Relaxed structures: β-Al0.25Ga1.75O3/β-Al1.25In0.25Ga0.5O3 on β-AlIn0.5Ga0.5O3(001)

Each layer is strained to the substrate's lattice, and an alloy is one ordered cell. In a superlattice, the layers' middles were held while the interfaces relaxed.

Bulk beta-Al1.25In0.25Ga0.5O3, strained in its (001) plane (Al1.25In0.25Ga0.5O3), relaxed in r2SCAN:
{"group": "Pm", "cell": {"a": 5.703, "b": 3.068, "c": 12.351, "beta": 102.9}, "sites": [["Al", "1a", 0.2904, 0, 0.0898], ["Al", "1a", 0.658, 0, 0.3307], ["Al", "1a", 0.7034, 0, 0.923], ["Al", "1b", 0.1505, 0.5, 0.8569], ["Al", "1b", 0.8387, 0.5, 0.154], ["Ga", "1b", 0.2034, 0.5, 0.3968], ["Ga", "1b", 0.8022, 0.5, 0.577], ["In", "1a", 0.3436, 0, 0.6622], ["O", "1a", 0.0419, 0, 0.1548], ["O", "1a", 0.237, 0, 0.4821], ["O", "1a", 0.3928, 0, 0.8457], ["O", "1a", 0.6002, 0, 0.1703], ["O", "1a", 0.767, 0, 0.4897], ["O", "1a", 0.9526, 0, 0.8586], ["O", "1b", 0.0918, 0.5, 0.6864], ["O", "1b", 0.2595, 0.5, 0.0134], ["O", "1b", 0.4611, 0.5, 0.3314], ["O", "1b", 0.5868, 0.5, 0.6641], ["O", "1b", 0.7342, 0.5, 0.9996], ["O", "1b", 0.8852, 0.5, 0.3134]]}

A superlattice of the two layers (16 Al, 22 Ga, 2 In and 60 O atoms), relaxed in r2SCAN:
100
Lattice="12.395 0 0 0 3.068 0 5.4914 0 27.7632" pbc="T T T"
O 1.824 0 0.558
O 7.964 1.534 0.649
Ga 4.838 1.534 1.138
Ga 11.01 0 1.175
O 5.84 0 1.43
O 11.989 1.534 1.487
Ga 1.539 1.534 1.725
Al 7.697 0 1.755
O 9.554 0 2.365
O 3.444 1.534 2.397
O 7.541 1.534 3.107
O 1.375 0 3.15
Ga 3.281 0 3.827
Ga 9.436 1.534 3.796
O 5.213 0 4.13
O 11.36 1.534 4.122
Ga 12.362 0 4.389
Ga 6.205 1.534 4.427
O 9.109 0 4.947
O 2.965 1.534 4.984
O 12.829 0 6.16
O 6.608 1.534 6.219
Ga 9.581 0 6.721
Ga 3.46 1.534 6.753
O 4.461 0 7.023
O 10.574 1.534 6.999
Al 6.318 0 7.315
Ga 12.521 1.534 7.308
O 8.159 0 7.944
O 2.043 1.534 7.985
O 12.359 0 8.714
O 6.143 1.534 8.677
Ga 1.88 0 9.399
Ga 8.03 1.534 9.363
O 3.808 0 9.702
O 9.962 1.534 9.673
Ga 10.955 0 9.966
Ga 4.806 1.534 10.01
O 7.701 0 10.523
O 13.965 1.534 10.561
O 11.403 0 11.745
O 5.254 1.534 11.803
Ga 8.166 0 12.303
Ga 14.461 1.534 12.328
O 3.095 0 12.611
O 9.16 1.534 12.56
Al 4.986 0 12.922
Ga 11.086 1.534 12.895
O 6.81 0 13.611
O 13.018 1.534 13.55
O 10.936 0 14.338
O 4.838 1.534 14.285
Al 12.815 0 14.9
Al 6.72 1.534 15.016
O 14.694 0 15.192
O 8.645 1.534 15.251
Ga 3.329 1.534 15.41
Al 9.55 0 15.546
O 12.512 1.534 15.975
O 6.53 0 16.145
O 3.974 1.534 17.105
O 9.94 0 17.287
Ga 12.866 1.534 17.76
Al 6.941 0 17.887
O 13.846 0 18.042
O 7.838 1.534 18.154
In 15.978 0 18.448
Al 9.685 1.534 18.431
O 11.506 1.534 19.055
O 5.677 0 19.193
O 9.541 0 19.842
O 15.904 1.534 19.978
Al 11.39 0 20.41
Al 5.471 1.534 20.597
O 13.293 0 20.688
O 7.347 1.534 20.86
Ga 14.305 1.534 20.976
Al 8.233 0 21.112
O 11.131 1.534 21.505
O 5.222 0 21.703
O 14.973 1.534 22.651
O 8.613 0 22.849
Ga 11.503 1.534 23.295
Al 5.594 0 23.44
O 12.48 0 23.574
O 6.489 1.534 23.708
In 14.584 0 23.993
Al 8.35 1.534 23.983
O 10.171 1.534 24.622
O 16.699 0 24.699
O 8.215 0 25.4
O 14.532 1.534 25.538
Al 10.088 0 25.999
Al 16.49 1.534 26.07
O 12.003 0 26.268
O 5.967 1.534 26.384
Al 6.867 0 26.614
Ga 12.992 1.534 26.644
O 16.19 0 27.137
O 9.878 1.534 27.112
